Relaxed point defects in Y11Al2Ge8 (I4/mmm)

Each is one defect in a periodic cell, named by the atoms that it adds and removes. Nearby atoms may have rearranged, and its site needn't be the most stable one. Unless it was free, the lattice is the bulk crystal's, which may come from another functional.

One interstitial H atom (Al4Ge16HY22), relaxed in r2SCAN with the lattice free:
43
Lattice="-0.0097 11.0092 0 5.5207 5.4998 8.1457 22.1022 -0.0192 16.2914" pbc="T T T"
Ge 0.024 3.908 0.026
Y 1.895 5.538 1.664
Ge 3.256 3.25 2.893
Ge 3.275 7.78 2.922
Y 2.788 11.01 3.135
Ge 5.528 11.016 4.101
Y 5.524 2.736 5.063
Y 5.541 8.288 5.065
Ge 5.531 5.506 6.222
Y 7.416 11.038 6.534
Al 9.837 1.24 8.172
Ge 9.43 5.473 8.172
Y 7.457 7.407 8.172
Al 9.702 9.635 8.172
H 8.039 12.381 8.172
Y 7.451 14.533 8.172
Y 11.075 3.637 9.823
Y 11.048 7.363 9.823
Y 11.045 11.016 10.856
Ge 13.342 2.272 11.054
Ge 13.319 8.742 11.052
Y 13.793 5.507 11.284
Ge 16.579 11.006 12.242
Y 13.839 11 13.209
Ge 14.326 7.771 13.422
Ge 14.297 14.249 13.451
Y 16.576 5.506 13.633
Y 16.595 9.137 14.666
Y 16.568 12.863 14.666
Y 20.16 1.956 16.317
Al 17.895 4.209 16.317
Al 17.982 6.864 16.317
Ge 21.996 7.115 16.317
Y 20.174 9.143 16.317
Ge 18.181 11.029 16.317
Y 20.245 5.491 17.982
Ge 22.103 10.996 18.267
Y 22.096 8.226 19.426
Y 22.113 13.778 19.424
Y 24.844 5.497 21.351
Ge 24.37 8.732 21.583
Ge 24.383 13.271 21.58
Y 25.766 10.991 22.799

One Al vacancy (Al7Ge32Y44), relaxed in r2SCAN:
83
Lattice="-11.0207 0 0 -11.0207 -11.0207 0 -22.0415 0 16.301" pbc="T T T"
Ge -18.143 -10.972 0
Ge -14.924 -11.006 0
Y -12.951 -9.067 0
Y -9.147 -9.133 0
Ge -10.986 -7.108 0
Al -15.193 -6.852 0
Al -6.866 -4.157 0
Al -4.225 -4.211 0
Ge -11.02 -3.889 0
Y -9.081 -1.916 0
Y -1.957 -1.943 0
Y -12.895 -5.507 1.642
Y -5.521 -1.861 1.642
Y -16.546 -9.156 1.657
Y -9.171 -5.511 1.657
Ge -22.048 -11.013 1.95
Y -16.596 -5.561 2.594
Ge -18.817 -7.782 2.874
Ge -14.266 -7.783 2.854
Ge -14.279 -3.244 2.871
Ge -7.797 -3.231 2.854
Y -22.067 -8.24 3.125
Y -11.038 -2.778 3.111
Y -13.812 -0.003 3.111
Y -8.254 -0.012 3.125
Ge -16.543 -11.016 4.074
Ge -11.03 -5.508 4.074
Y -16.535 -8.282 5.036
Y -19.317 -5.501 5.036
Y -13.771 -5.513 5.022
Y -16.548 -2.736 5.022
Ge -19.754 -8.719 5.222
Ge -24.322 -8.754 5.281
Ge -19.789 -2.266 5.282
Ge -13.312 -2.277 5.261
Y -22.047 -11.013 5.469
Ge -16.542 -5.507 6.202
Y -29.437 -11.01 6.499
Y -22.045 -7.381 6.499
Y -22.063 -3.645 6.497
Y -14.68 -0.008 6.497
Al -23.395 -9.689 8.15
Al -20.755 -9.72 8.15
Ge -27.565 -9.41 8.15
Y -25.635 -7.438 8.15
Y -18.473 -7.438 8.15
Ge -23.661 -5.511 8.15
Ge -20.445 -5.51 8.15
Y -18.472 -3.58 8.15
Y -14.614 -3.579 8.15
Ge -16.546 -1.605 8.15
Al -20.724 -1.339 8.15
Al -12.353 -1.318 8.15
Y -29.437 -11.01 9.802
Y -22.045 -7.381 9.802
Y -22.063 -3.645 9.804
Y -14.68 -0.008 9.804
Ge -27.562 -5.507 10.099
Y -33.068 -11.013 10.832
Ge -24.322 -8.754 11.02
Ge -24.332 -2.277 11.04
Ge -19.789 -2.266 11.019
Ge -30.774 -8.719 11.079
Y -27.556 -8.282 11.265
Y -30.338 -5.501 11.265
Y -24.791 -5.513 11.279
Y -27.569 -2.736 11.279
Ge -27.564 -11.016 12.227
Ge -22.051 -5.508 12.227
Y -33.088 -8.24 13.176
Y -22.059 -2.778 13.19
Y -24.833 -0.003 13.19
Y -19.275 -0.012 13.176
Ge -36.307 -7.783 13.447
Ge -29.838 -7.782 13.427
Ge -29.839 -3.231 13.447
Ge -25.299 -3.244 13.43
Y -27.616 -5.561 13.707
Ge -33.068 -11.013 14.35
Y -38.588 -9.156 14.644
Y -31.212 -5.511 14.644
Y -34.937 -5.507 14.659
Y -27.563 -1.861 14.659
